Relaxed structures from a DFT study of these cases:
- HfCl4 adsorbed on a full inhibitor layer of butanethiol (bound by BuSH → C4H9S* + ½ H2; 5.7 per nm²) on bare Ru(0001)
- the reaction HfCl4 → HfCl3* + Cl* at a full inhibitor layer of butanethiol (bound by BuSH → C4H9S* + ½ H2; 5.7 per nm²) on bare Ru(0001)
- the reaction [C4H9S]* + HfCl4 → Cl* + [C4H9S]HfCl3 at a full inhibitor layer of butanethiol (bound by BuSH → C4H9S* + ½ H2; 5.7 per nm²) on bare Ru(0001)
- HfCl4 adsorbed on a full inhibitor layer of butanethiol (bound by BuSH → C4H9S* + ½ H2; 5.7 per nm²), less one molecule per cell, on bare Ru(0001)
- the reaction HfCl4 → HfCl3* + Cl* at a full inhibitor layer of butanethiol (bound by BuSH → C4H9S* + ½ H2; 5.7 per nm²), less one molecule per cell, on bare Ru(0001)
- the reaction [C4H9S]* + HfCl4 → Cl* + [C4H9S]HfCl3 at a full inhibitor layer of butanethiol (bound by BuSH → C4H9S* + ½ H2; 5.7 per nm²), less one molecule per cell, on bare Ru(0001)

They can include metastable forms and reference structures, such as a clean host or a free molecule. Learned potentials proposed many of the starting structures, and made any amorphous part.

A slab (C36H81Ru100S9), relaxed in r2SCAN+rVV10 with the first 50 atoms held:
226
Lattice="13.485 0 0 -6.7425 11.6784 0 0 0 27.5" pbc="T T F"
Ru 0 1.557 6
Ru 2.697 1.557 6
Ru 5.394 1.557 6
Ru 8.091 1.557 6
Ru 10.788 1.557 6
Ru -1.349 3.893 6
Ru 1.348 3.893 6
Ru 4.045 3.893 6
Ru 6.742 3.893 6
Ru 9.439 3.893 6
Ru -2.697 6.229 6
Ru 0 6.229 6
Ru 2.697 6.229 6
Ru 5.394 6.229 6
Ru 8.091 6.229 6
Ru -4.046 8.564 6
Ru -1.349 8.564 6
Ru 1.348 8.564 6
Ru 4.045 8.564 6
Ru 6.742 8.564 6
Ru -5.394 10.9 6
Ru -2.697 10.9 6
Ru 0 10.9 6
Ru 2.697 10.9 6
Ru 5.394 10.9 6
Ru 1.348 0.779 8.126
Ru 4.045 0.779 8.126
Ru 6.742 0.779 8.126
Ru 9.439 0.779 8.126
Ru 12.136 0.779 8.126
Ru 0 3.114 8.126
Ru 2.697 3.114 8.126
Ru 5.394 3.114 8.126
Ru 8.091 3.114 8.126
Ru 10.788 3.114 8.126
Ru -1.349 5.45 8.126
Ru 1.348 5.45 8.126
Ru 4.045 5.45 8.126
Ru 6.742 5.45 8.126
Ru 9.439 5.45 8.126
Ru -2.697 7.786 8.126
Ru 0 7.786 8.126
Ru 2.697 7.786 8.126
Ru 5.394 7.786 8.126
Ru 8.091 7.786 8.126
Ru -4.046 10.121 8.126
Ru -1.349 10.121 8.126
Ru 1.348 10.121 8.126
Ru 4.045 10.121 8.126
Ru 6.742 10.121 8.126
Ru 8.104 1.546 10.233
Ru 0 1.567 10.237
Ru 1.352 3.892 10.246
Ru 4.04 3.886 10.233
Ru 6.733 3.878 10.236
Ru 9.445 3.893 10.243
Ru -2.695 6.219 10.235
Ru -0.002 6.219 10.246
Ru 2.689 6.238 10.25
Ru 5.39 6.233 10.209
Ru 8.098 6.224 10.232
Ru -1.342 8.55 10.241
Ru 1.358 8.556 10.242
Ru 4.051 8.562 10.242
Ru -5.387 10.909 10.231
Ru 2.713 10.889 10.225
Ru 2.689 1.546 10.258
Ru 10.791 1.549 10.255
Ru 5.392 1.551 10.26
Ru -1.352 3.901 10.261
Ru -4.046 8.573 10.273
Ru 6.771 8.573 10.261
Ru -2.727 10.884 10.285
Ru 0.017 10.907 10.252
Ru 5.398 10.893 10.258
Ru 1.329 0.813 12.318
Ru 4.075 0.768 12.336
Ru 6.736 0.775 12.322
Ru 9.476 0.779 12.316
Ru 12.134 0.779 12.287
Ru 0.016 3.08 12.28
Ru 2.676 3.122 12.327
Ru 5.399 3.121 12.318
Ru 8.105 3.071 12.298
Ru 10.833 3.095 12.321
Ru 1.303 5.441 12.34
Ru 4.037 5.44 12.277
Ru 6.757 5.441 12.255
Ru 9.447 5.43 12.322
Ru -1.339 5.455 12.332
Ru -2.692 7.796 12.3
Ru 0.058 7.814 12.32
Ru 5.381 7.781 12.295
Ru 8.067 7.756 12.326
Ru -1.335 10.124 12.278
Ru 1.36 10.103 12.318
Ru 4.053 10.143 12.289
Ru 6.703 10.11 12.32
Ru 2.772 7.824 12.365
Ru -4.053 10.074 12.59
S 9.358 2.27 14.107
S 3.877 4.021 14.082
S 8.02 5.983 14.081
S -5.481 11.143 14.133
S 0.309 9.205 14.188
S 5.46 1.028 14.257
S -0.093 5.536 14.3
S 4.221 7.637 14.302
S -2.928 8.922 14.289
H 4.895 9.949 14.882
H 0.172 3.224 15.116
H 7.014 4.094 15.143
H 8.299 0.435 15.171
H -1.49 3.813 15.202
H 2.009 7.98 15.323
H 2.362 1.16 15.388
C -0.45 4.077 15.407
C 4.672 9.034 15.442
C 7.381 5.041 15.549
H 2.324 5.087 15.542
H -3.6 11.26 15.544
C 2.195 0.107 15.621
C 8.699 1.362 15.581
H -3.372 7.018 15.596
C 1.385 8.823 15.625
C 3.06 4.298 15.722
C -3.672 8.056 15.749
H 8.725 8.11 15.714
H 2.017 9.707 15.726
H -1.763 10.793 15.691
C 5.602 0.005 15.792
H 7.871 1.975 15.946
H 2.529 3.362 15.92
H 6.519 5.624 15.878
H 6.779 8.911 15.87
H -0.107 11.343 15.855
H 3.797 9.208 16.067
H 10.508 0.443 16.284
H 9.176 4.16 16.313
H 5.872 7.486 16.331
C 5.836 8.582 16.318
C 9.72 1.105 16.666
C 8.39 4.843 16.657
H 4.417 5.643 16.685
H 13.016 0.623 16.797
H -0.009 7.675 16.788
H 4.24 1.301 16.851
H 4.857 3.945 16.851
C -0.262 4.482 16.869
C 4.01 4.639 16.852
H -0.269 5.576 16.946
H 8.88 5.79 16.891
C 0.674 8.519 16.926
H -2.036 8.877 16.867
C 5.24 0.872 16.987
H 5.923 1.729 17.022
H 10.206 2.041 16.956
C -3.083 8.614 17.035
C -5.184 11.576 16.975
H 0.728 1.875 17.056
H -5.538 10.546 17.067
H 0.72 4.164 17.228
H 0.07 9.373 17.253
H -3.593 9.543 17.304
C 0.444 0.86 17.357
H -2.312 4.316 17.466
H 2.346 7.365 17.618
H 1.826 11.212 17.577
H 2.364 0.004 17.717
H -1.395 2.839 17.663
H 7.178 3.385 17.685
C -1.341 3.924 17.788
C 5.7 9.071 17.755
H 5.711 10.165 17.771
C 9.037 0.477 17.88
C 7.717 4.311 17.92
H -2.53 6.764 17.974
C 1.72 8.185 17.991
H 4.714 8.771 18.131
H 2.392 9.043 18.11
H 8.217 1.131 18.2
C 3.304 4.585 18.206
H 6.951 5.029 18.232
H 2.421 5.231 18.185
C -3.152 7.638 18.207
C 5.298 0.129 18.318
H -4.172 7.262 18.326
H -2.178 10.996 18.317
H 2.93 3.566 18.373
H 7.77 8.86 18.382
H -0.464 11.33 18.429
H 6.783 7.426 18.654
C 6.775 8.52 18.68
H 9.424 3.303 18.796
H 4.056 11.251 18.764
C 0.197 0.822 18.861
C 9.977 0.233 19.05
C 8.687 4.063 19.065
H -0.664 1.42 19.159
H 4.578 6.019 19.215
H 0.422 6.986 19.244
H 6.773 11.477 19.209
C -1.1 4.269 19.25
H 9.235 4.973 19.322
C 1.124 7.818 19.34
H 1.071 1.206 19.397
H 10.416 1.171 19.4
H 4.071 1.546 19.411
H 5.073 4.339 19.438
C 4.207 5 19.36
H -1.133 5.35 19.408
H -1.697 8.703 19.408
C 5.046 1.057 19.498
H 5.804 1.845 19.542
C -2.698 8.28 19.51
H -0.118 3.917 19.578
H 6.616 8.828 19.716
H 0.581 8.662 19.773
H -3.373 9.093 19.796
H -1.851 3.82 19.904
H 2.712 11.454 19.893
H 8.167 3.72 19.963
H 1.898 7.521 20.051
H 3.676 4.969 20.314
H -2.676 7.559 20.33
H 5.066 0.52 20.448

A slab (C36H81Ru100S9), relaxed in r2SCAN+rVV10 with the first 50 atoms held:
226
Lattice="13.485 0 0 -6.7425 11.6784 0 0 0 27.5" pbc="T T F"
Ru 0 1.557 6
Ru 2.697 1.557 6
Ru 5.394 1.557 6
Ru 8.091 1.557 6
Ru 10.788 1.557 6
Ru -1.349 3.893 6
Ru 1.348 3.893 6
Ru 4.045 3.893 6
Ru 6.742 3.893 6
Ru 9.439 3.893 6
Ru -2.697 6.229 6
Ru 0 6.229 6
Ru 2.697 6.229 6
Ru 5.394 6.229 6
Ru 8.091 6.229 6
Ru -4.046 8.564 6
Ru -1.349 8.564 6
Ru 1.348 8.564 6
Ru 4.045 8.564 6
Ru 6.742 8.564 6
Ru -5.394 10.9 6
Ru -2.697 10.9 6
Ru 0 10.9 6
Ru 2.697 10.9 6
Ru 5.394 10.9 6
Ru 1.348 0.779 8.126
Ru 4.045 0.779 8.126
Ru 6.742 0.779 8.126
Ru 9.439 0.779 8.126
Ru 12.136 0.779 8.126
Ru 0 3.114 8.126
Ru 2.697 3.114 8.126
Ru 5.394 3.114 8.126
Ru 8.091 3.114 8.126
Ru 10.788 3.114 8.126
Ru -1.349 5.45 8.126
Ru 1.348 5.45 8.126
Ru 4.045 5.45 8.126
Ru 6.742 5.45 8.126
Ru 9.439 5.45 8.126
Ru -2.697 7.786 8.126
Ru 0 7.786 8.126
Ru 2.697 7.786 8.126
Ru 5.394 7.786 8.126
Ru 8.091 7.786 8.126
Ru -4.046 10.121 8.126
Ru -1.349 10.121 8.126
Ru 1.348 10.121 8.126
Ru 4.045 10.121 8.126
Ru 6.742 10.121 8.126
Ru 5.384 1.548 10.249
Ru 8.096 1.546 10.218
Ru 10.79 1.551 10.239
Ru 6.732 3.89 10.248
Ru 9.449 3.887 10.25
Ru -2.691 6.229 10.235
Ru -0.005 6.219 10.236
Ru 5.403 6.243 10.226
Ru 8.089 6.236 10.249
Ru -4.042 8.567 10.235
Ru -1.347 8.553 10.237
Ru 1.353 8.558 10.245
Ru 4.052 8.564 10.228
Ru 6.74 8.562 10.246
Ru -5.389 10.904 10.25
Ru -0.002 10.909 10.249
Ru 2.699 10.902 10.237
Ru 2.695 1.544 10.279
Ru -0.004 1.558 10.251
Ru -1.354 3.892 10.261
Ru 1.354 3.88 10.255
Ru 4.042 3.874 10.254
Ru 2.687 6.237 10.255
Ru -2.695 10.925 10.291
Ru 5.4 10.904 10.254
Ru 12.157 0.747 12.345
Ru 1.339 0.762 12.33
Ru 6.776 0.779 12.305
Ru 9.433 0.769 12.295
Ru 5.394 3.117 12.317
Ru 8.086 3.144 12.284
Ru 10.783 3.099 12.33
Ru -0.004 3.152 12.325
Ru 2.707 3.165 12.342
Ru -1.338 5.443 12.328
Ru 4.054 5.449 12.27
Ru 6.753 5.443 12.311
Ru 9.469 5.422 12.306
Ru 1.35 5.471 12.299
Ru -2.699 7.764 12.288
Ru 0.005 7.815 12.301
Ru 2.698 7.771 12.324
Ru 5.427 7.77 12.315
Ru 8.07 7.788 12.315
Ru -4.045 10.096 12.317
Ru -1.337 10.094 12.309
Ru 1.34 10.116 12.315
Ru 4.052 10.127 12.31
Ru 6.743 10.141 12.278
Ru 3.996 0.754 12.612
S -4.01 8.469 14.047
S 4.104 8.561 14.005
S 10.738 1.442 14.092
S 8.057 4.654 14.071
S 0.108 9.259 14.123
S 5.63 1.327 14.184
S 3.764 4.249 14.196
S -0.212 4.602 14.182
S 2.385 0.408 14.354
H 1.451 2.5 15.13
H 8.828 0.884 15.43
H -2.209 4.038 15.402
H 2.795 6.112 15.397
H 1.598 7.947 15.435
H 3.301 11.281 15.447
C 9.893 0.679 15.573
C 2.159 1.79 15.561
C 0.587 8.304 15.643
H -2.249 8.417 15.622
H -1.95 11.264 15.623
C 5.611 0.301 15.736
H 3.125 2.288 15.652
H 6.651 3.704 15.718
C 7.714 3.96 15.741
C -1.157 4.07 15.695
C 3.019 5.08 15.673
H -3.243 6.945 15.685
H -0.073 7.435 15.664
C -3.274 8.039 15.683
H -0.187 11.437 15.72
H 8.294 3.036 15.808
C 4.368 8.489 15.823
H 6.428 9.113 15.795
H -0.827 3.046 15.896
H 2.076 4.573 15.887
H 4.553 7.435 16.042
H 5.289 10.411 16.096
H 3.419 8.785 16.283
C 5.499 9.36 16.324
H 4.946 5.439 16.569
H 7.494 5.85 16.742
H -1.332 5.967 16.699
H 0.689 0.795 16.772
C 3.989 4.974 16.839
H 9.12 5.184 16.805
H -4.053 9.691 16.808
H 1.118 10.023 16.821
C 1.683 1.242 16.893
C 10.407 1.197 16.898
H 4.566 1.765 16.916
C 8.058 4.916 16.864
C -0.912 4.973 16.889
H 8.447 8.235 16.9
C -4.003 8.598 16.885
C 0.492 9.127 16.911
H 11.491 1.041 16.966
C 5.466 1.147 16.987
H 10.25 2.28 16.958
H 4.22 3.919 17.021
H 0.166 5.12 17.028
H -0.536 9.483 17.033
H 6.31 1.84 17.067
H 2.347 0.428 17.217
H 1.021 3.152 17.628
C 5.66 9.17 17.834
H 3.32 6.68 17.947
H 8.625 0.645 17.968
C 1.653 2.324 17.968
H 6.114 8.189 18.029
H 3.153 11.115 18.027
C 9.71 0.518 18.075
H 2.66 2.743 18.073
H 10.879 4.37 18.078
C 3.441 5.607 18.113
H 1.973 8.091 18.063
C 0.91 8.331 18.144
H -2.24 8.506 18.109
H 7.472 10.342 18.051
C 7.754 4.295 18.225
C -1.514 4.396 18.17
H -3.261 7.087 18.21
H 0.384 7.371 18.15
C -3.286 8.182 18.167
H -2.169 11.248 18.15
C 5.387 0.299 18.253
H 8.277 3.334 18.306
H -1.2 3.352 18.276
H 6.685 4.061 18.275
H 2.437 5.214 18.308
H 4.665 9.136 18.298
H 5.985 11.239 18.327
H -0.437 11.395 18.354
C 6.473 10.275 18.485
H 5.318 5.823 19.175
H 0.129 1.489 19.268
C 1.165 1.828 19.322
C 4.331 5.379 19.326
H 7.673 6.177 19.299
C 10.161 1.062 19.425
H 4.243 1.706 19.445
C -1.113 5.171 19.418
C 8.143 5.194 19.39
H 9.224 5.353 19.425
H -1.43 6.216 19.36
C -3.918 8.73 19.438
H -3.906 9.824 19.443
C 5.176 1.139 19.505
H 9.95 2.132 19.506
H 4.475 4.311 19.514
H -0.026 5.165 19.544
H 8.526 8.415 19.528
C 0.658 9.065 19.455
H 1.187 10.022 19.479
H 11.236 0.929 19.562
H 5.991 1.856 19.635
H -0.406 9.274 19.594
H 6.58 10.125 19.561
H 1.767 0.985 19.672
H 1.219 2.615 20.078
H 3.901 5.822 20.227
H 9.656 0.557 20.251
H -1.555 4.737 20.317
H 7.838 4.768 20.348
H -3.386 8.385 20.327
H 0.997 8.475 20.309
H 5.131 0.519 20.403

A slab (C32ClH72Ru100S8), relaxed in r2SCAN+rVV10 with the first 50 atoms held:
213
Lattice="13.485 0 0 -6.7425 11.6784 0 0 0 32.5" pbc="T T F"
Ru 0 1.557 6
Ru 2.697 1.557 6
Ru 5.394 1.557 6
Ru 8.091 1.557 6
Ru 10.788 1.557 6
Ru -1.349 3.893 6
Ru 1.348 3.893 6
Ru 4.045 3.893 6
Ru 6.742 3.893 6
Ru 9.439 3.893 6
Ru -2.697 6.229 6
Ru 0 6.229 6
Ru 2.697 6.229 6
Ru 5.394 6.229 6
Ru 8.091 6.229 6
Ru -4.046 8.564 6
Ru -1.349 8.564 6
Ru 1.348 8.564 6
Ru 4.045 8.564 6
Ru 6.742 8.564 6
Ru -5.394 10.9 6
Ru -2.697 10.9 6
Ru 0 10.9 6
Ru 2.697 10.9 6
Ru 5.394 10.9 6
Ru 1.348 0.779 8.126
Ru 4.045 0.779 8.126
Ru 6.742 0.779 8.126
Ru 9.439 0.779 8.126
Ru 12.136 0.779 8.126
Ru 0 3.114 8.126
Ru 2.697 3.114 8.126
Ru 5.394 3.114 8.126
Ru 8.091 3.114 8.126
Ru 10.788 3.114 8.126
Ru -1.349 5.45 8.126
Ru 1.348 5.45 8.126
Ru 4.045 5.45 8.126
Ru 6.742 5.45 8.126
Ru 9.439 5.45 8.126
Ru -2.697 7.786 8.126
Ru 0 7.786 8.126
Ru 2.697 7.786 8.126
Ru 5.394 7.786 8.126
Ru 8.091 7.786 8.126
Ru -4.046 10.121 8.126
Ru -1.349 10.121 8.126
Ru 1.348 10.121 8.126
Ru 4.045 10.121 8.126
Ru 6.742 10.121 8.126
Ru 5.386 1.547 10.231
Ru 8.103 1.54 10.236
Ru 10.789 1.55 10.241
Ru 6.733 3.893 10.244
Ru 9.458 3.893 10.247
Ru -2.697 6.238 10.238
Ru -0.005 6.225 10.234
Ru 2.692 6.228 10.249
Ru 5.398 6.242 10.233
Ru 8.084 6.226 10.231
Ru -4.046 8.57 10.232
Ru 1.351 8.552 10.248
Ru 4.049 8.568 10.228
Ru -5.39 10.906 10.248
Ru -0.006 10.9 10.243
Ru 5.403 10.905 10.243
Ru -0.003 1.554 10.255
Ru 2.699 1.553 10.298
Ru -1.356 3.895 10.251
Ru 1.355 3.877 10.26
Ru 4.042 3.878 10.263
Ru -1.357 8.558 10.257
Ru 6.734 8.563 10.255
Ru -2.696 10.933 10.274
Ru 2.697 10.902 10.253
Ru 1.339 0.765 12.346
Ru 6.786 0.762 12.285
Ru 9.456 0.77 12.308
Ru 12.125 0.767 12.318
Ru -0.02 3.133 12.322
Ru 5.404 3.116 12.31
Ru 8.086 3.114 12.277
Ru 10.797 3.07 12.299
Ru -1.326 5.441 12.301
Ru 4.058 5.446 12.287
Ru 6.789 5.426 12.295
Ru 9.436 5.449 12.297
Ru 1.335 5.484 12.299
Ru -2.689 7.752 12.316
Ru 0 7.824 12.31
Ru 2.701 7.776 12.322
Ru 5.428 7.768 12.331
Ru 8.078 7.79 12.302
Ru -4.054 10.081 12.309
Ru -1.335 10.086 12.315
Ru 1.353 10.114 12.31
Ru 4.061 10.11 12.3
Ru 6.737 10.145 12.277
Ru 2.709 3.188 12.366
Ru 3.976 0.746 12.598
S 4.005 8.603 14.042
S 5.617 1.478 14.05
S 8.154 4.637 14.09
S -4.19 8.552 14.09
S -0.067 9.318 14.142
S -0.224 4.601 14.163
Cl 10.741 1.532 14.31
S 3.637 4.389 14.281
S 2.419 0.415 14.367
H 2.245 6.193 15.141
H -2.297 4.001 15.242
H 1.569 2.465 15.326
H 6.862 6.231 15.328
H 0.24 7.362 15.505
H -1.445 7.921 15.486
H 2.643 9.844 15.494
H 5.014 10.843 15.506
C 2.361 1.774 15.624
H 3.31 2.308 15.572
C -1.462 4.63 15.553
C 7.244 5.24 15.584
C 2.721 5.319 15.59
H -1.813 5.663 15.602
C -0.407 8.236 15.619
H -5.538 9.859 15.551
H 6.485 0.005 15.693
H 6.39 4.565 15.69
C -4.994 8.924 15.717
C 3.559 9.282 15.701
C 5.712 0.775 15.759
H 4.748 0.291 15.937
H 7.776 8.117 15.89
H 1.941 4.648 15.957
H 4.422 6.415 16.316
H 3.324 8.434 16.347
C 4.636 10.172 16.287
H 7.007 2.283 16.565
H 9.009 5.903 16.599
H 5.484 9.567 16.628
H -3.262 9.827 16.589
H -0.466 3.152 16.746
C 3.678 5.708 16.704
C 6.039 1.825 16.799
H 5.294 2.629 16.76
C 8.146 5.256 16.798
C -3.996 9.054 16.846
C -0.847 4.174 16.858
C -0.174 8.933 16.943
C 2.134 1.202 17.01
H 8.551 4.252 16.971
H 4.242 4.827 17.034
H -3.439 8.115 16.958
H 0.858 9.304 16.988
H -0.824 9.811 17.03
H 1.144 0.736 17.066
H 0.015 4.808 17.097
H 3.232 11.591 17.066
H 2.86 0.401 17.202
H 12.234 0.945 17.289
C 4.076 11 17.442
H 2.295 7.123 17.557
H 10.832 3.518 17.824
H 6.962 6.719 17.839
H 1.542 3.064 17.919
C 2.946 6.311 17.901
C 11.858 0.254 18.048
H 3.258 2.734 18.018
C -1.841 4.23 18.013
H -2.305 5.223 18.04
C 7.407 5.738 18.042
H 0.113 7.054 17.956
H -5.259 10.329 18.022
C 2.269 2.265 18.098
C -0.425 7.994 18.122
H 6.83 0.43 18.236
C 6.075 1.224 18.202
H 6.568 5.065 18.242
H -1.487 7.73 18.158
C -4.684 9.41 18.163
H 3.672 10.334 18.214
H 2.278 5.554 18.33
H 5.111 0.74 18.407
H 8.075 8.63 18.417
H 5.967 11.37 18.441
H 4.549 7.61 18.564
H 11.439 0.845 18.864
C 3.894 6.835 18.972
H 7.312 2.771 19.077
H 9.147 6.504 19.081
H -2.95 10.347 19.062
C 6.364 2.265 19.273
H -0.709 2.95 19.348
H 5.581 3.028 19.295
C 8.314 5.819 19.261
C -3.701 9.591 19.31
C -1.18 3.936 19.353
H 4.534 6.036 19.355
C 0.011 8.604 19.447
H 1.083 8.819 19.438
C 2.082 1.696 19.498
H 8.742 4.841 19.498
H -3.167 8.663 19.529
H 1.111 1.203 19.593
H -0.4 4.672 19.568
H -0.512 9.545 19.637
H 2.85 0.951 19.724
H 3.35 7.264 19.815
H 7.776 6.173 20.143
H -1.899 3.961 20.174
H -4.206 9.909 20.225
H 6.421 1.818 20.268
H 2.138 2.475 20.26
H -0.19 7.935 20.285

A slab (C32Cl4H72HfRu100S8), relaxed in r2SCAN+rVV10 with the first 50 atoms held:
217
Lattice="13.485 0 0 -6.7425 11.6784 0 0 0 30" pbc="T T F"
Ru 0 1.557 6
Ru 2.697 1.557 6
Ru 5.394 1.557 6
Ru 8.091 1.557 6
Ru 10.788 1.557 6
Ru -1.349 3.893 6
Ru 1.348 3.893 6
Ru 4.045 3.893 6
Ru 6.742 3.893 6
Ru 9.439 3.893 6
Ru -2.697 6.229 6
Ru 0 6.229 6
Ru 2.697 6.229 6
Ru 5.394 6.229 6
Ru 8.091 6.229 6
Ru -4.046 8.564 6
Ru -1.349 8.564 6
Ru 1.348 8.564 6
Ru 4.045 8.564 6
Ru 6.742 8.564 6
Ru -5.394 10.9 6
Ru -2.697 10.9 6
Ru 0 10.9 6
Ru 2.697 10.9 6
Ru 5.394 10.9 6
Ru 1.348 0.779 8.126
Ru 4.045 0.779 8.126
Ru 6.742 0.779 8.126
Ru 9.439 0.779 8.126
Ru 12.136 0.779 8.126
Ru 0 3.114 8.126
Ru 2.697 3.114 8.126
Ru 5.394 3.114 8.126
Ru 8.091 3.114 8.126
Ru 10.788 3.114 8.126
Ru -1.349 5.45 8.126
Ru 1.348 5.45 8.126
Ru 4.045 5.45 8.126
Ru 6.742 5.45 8.126
Ru 9.439 5.45 8.126
Ru -2.697 7.786 8.126
Ru 0 7.786 8.126
Ru 2.697 7.786 8.126
Ru 5.394 7.786 8.126
Ru 8.091 7.786 8.126
Ru -4.046 10.121 8.126
Ru -1.349 10.121 8.126
Ru 1.348 10.121 8.126
Ru 4.045 10.121 8.126
Ru 6.742 10.121 8.126
Ru 5.388 1.558 10.237
Ru 8.093 1.554 10.243
Ru 10.789 1.558 10.233
Ru -1.359 3.89 10.243
Ru 6.739 3.899 10.248
Ru -2.707 6.243 10.23
Ru -0.006 6.224 10.231
Ru 5.4 6.234 10.249
Ru -4.047 8.569 10.237
Ru 4.052 8.563 10.234
Ru -5.389 10.907 10.249
Ru -2.7 10.906 10.235
Ru 0.004 10.906 10.248
Ru 2.704 10.904 10.236
Ru 0.006 1.544 10.254
Ru 2.684 1.561 10.255
Ru 1.359 3.884 10.252
Ru 4.042 3.89 10.258
Ru 9.445 3.895 10.255
Ru 2.697 6.229 10.265
Ru 8.093 6.232 10.253
Ru -1.357 8.558 10.257
Ru 1.355 8.557 10.253
Ru 6.744 8.564 10.259
Ru 5.394 10.9 10.264
Ru 1.35 0.776 12.3
Ru 4.027 0.767 12.315
Ru 6.784 0.78 12.314
Ru 9.454 0.766 12.306
Ru 0.009 3.116 12.313
Ru 5.409 3.103 12.317
Ru 10.788 3.1 12.324
Ru 8.086 3.159 12.312
Ru -1.355 5.448 12.29
Ru 4.043 5.418 12.326
Ru 9.426 5.426 12.321
Ru 1.324 5.469 12.307
Ru 6.743 5.466 12.281
Ru -2.699 7.767 12.329
Ru 0.002 7.8 12.321
Ru 2.7 7.767 12.327
Ru 5.431 7.765 12.338
Ru 8.069 7.792 12.336
Ru -4.041 10.138 12.306
Ru -1.341 10.116 12.308
Ru 1.344 10.133 12.317
Ru 4.048 10.12 12.319
Ru 6.762 10.16 12.287
Ru 12.183 0.746 12.352
Ru 2.697 3.138 12.364
S 5.38 1.498 14.025
S 4.072 8.555 14.009
S 10.744 1.531 14.075
S -0.178 4.618 14.059
S -4.086 8.638 14.07
S 0.015 9.324 14.051
S 3.558 4.287 14.319
S 8.643 4.381 14.277
H 7.137 6.249 14.814
H -4.257 11.428 14.91
H -5.843 10.741 15.076
H 2.326 6.186 15.222
H 6.465 4.681 15.308
C 7.374 5.288 15.287
H 8.765 1.405 15.391
H -1.967 3.967 15.444
H 5.147 10.65 15.505
C 9.803 1.173 15.643
C 2.565 5.186 15.594
C -4.881 10.837 15.594
H 3.738 1.812 15.687
C -1.015 4.441 15.683
H 1.633 4.636 15.719
H -1.843 6.408 15.734
C -4.258 9.465 15.745
H 9.898 0.091 15.764
C 4.741 1.384 15.75
C 4.153 8.787 15.837
H 1.543 1.874 15.93
C 0.091 9.108 15.879
H 4.652 0.312 15.955
H 0.825 8.316 16.054
H 3.148 9.113 16.124
H 6.199 9.378 16.094
H -3.24 9.514 16.145
H -0.138 11.216 16.108
H -0.009 1.1 16.151
H -0.896 8.733 16.166
C 5.203 9.817 16.217
H -0.408 3.752 16.279
H 4.342 7.8 16.263
C -1.205 5.777 16.366
H -4.852 8.789 16.369
H 1.484 10.651 16.396
H 5.639 3.167 16.501
H -0.24 6.288 16.453
C 0.964 1.258 16.627
H 8.902 6.061 16.575
C 0.432 10.411 16.578
H 10.194 3.011 16.652
C 7.967 5.493 16.671
H 4.311 5.68 16.742
H 6.612 1.727 16.758
C 5.585 2.108 16.773
C 10.28 1.941 16.856
C 3.332 5.216 16.9
C -5.083 11.605 16.894
H 11.339 1.735 17.049
H 8.24 4.516 17.094
H 3.531 4.188 17.224
H 6.764 7.191 17.212
H 2.628 0.098 17.38
H 0.812 1.828 17.549
C 7.026 6.211 17.628
C 5.015 10.337 17.643
H -5.672 11.007 17.598
H -2.769 5.065 17.657
H 6.089 5.65 17.692
H 2.486 7.013 17.716
C -1.823 5.609 17.75
H -2.741 7.566 17.844
H 3.975 10.658 17.757
H 5.623 11.237 17.778
H 8.401 1.849 17.883
C 2.579 5.958 17.999
C 9.45 1.615 18.095
H 3.941 2.291 18.144
H 1.555 5.569 18.063
C 0.155 10.382 18.08
C 4.99 1.975 18.173
H -0.901 10.133 18.247
H 9.485 0.54 18.297
H -1.17 4.981 18.368
C -2.068 6.941 18.44
H 4.975 0.915 18.459
H 0.893 8.38 18.512
H 0.299 11.391 18.481
H -1.136 7.496 18.572
H 4.78 8.404 18.615
H 6.418 9.053 18.679
C 5.36 9.324 18.725
H 2.098 9.648 18.711
C 1.039 9.408 18.849
H 5.787 3.841 18.92
C 7.623 6.367 19.019
H 8.542 6.957 18.985
C 5.744 2.79 19.214
H 9.81 3.464 19.17
H 6.771 2.435 19.329
C 9.908 2.386 19.325
H 4.288 6.198 19.318
H 7.873 5.391 19.443
C 3.256 5.84 19.358
H -2.521 6.812 19.425
H 10.959 2.181 19.545
H 3.285 4.798 19.687
H 6.933 6.863 19.706
Cl -3.918 9.651 19.681
H 5.161 9.722 19.722
H 0.826 9.437 19.919
H 2.732 6.419 20.122
H 9.323 2.121 20.208
H 5.264 2.739 20.193
Cl 2.222 1.605 20.512
Hf -3.515 11.326 21.207
Cl -1.236 11.593 21.438
Cl -4.409 10.711 23.237
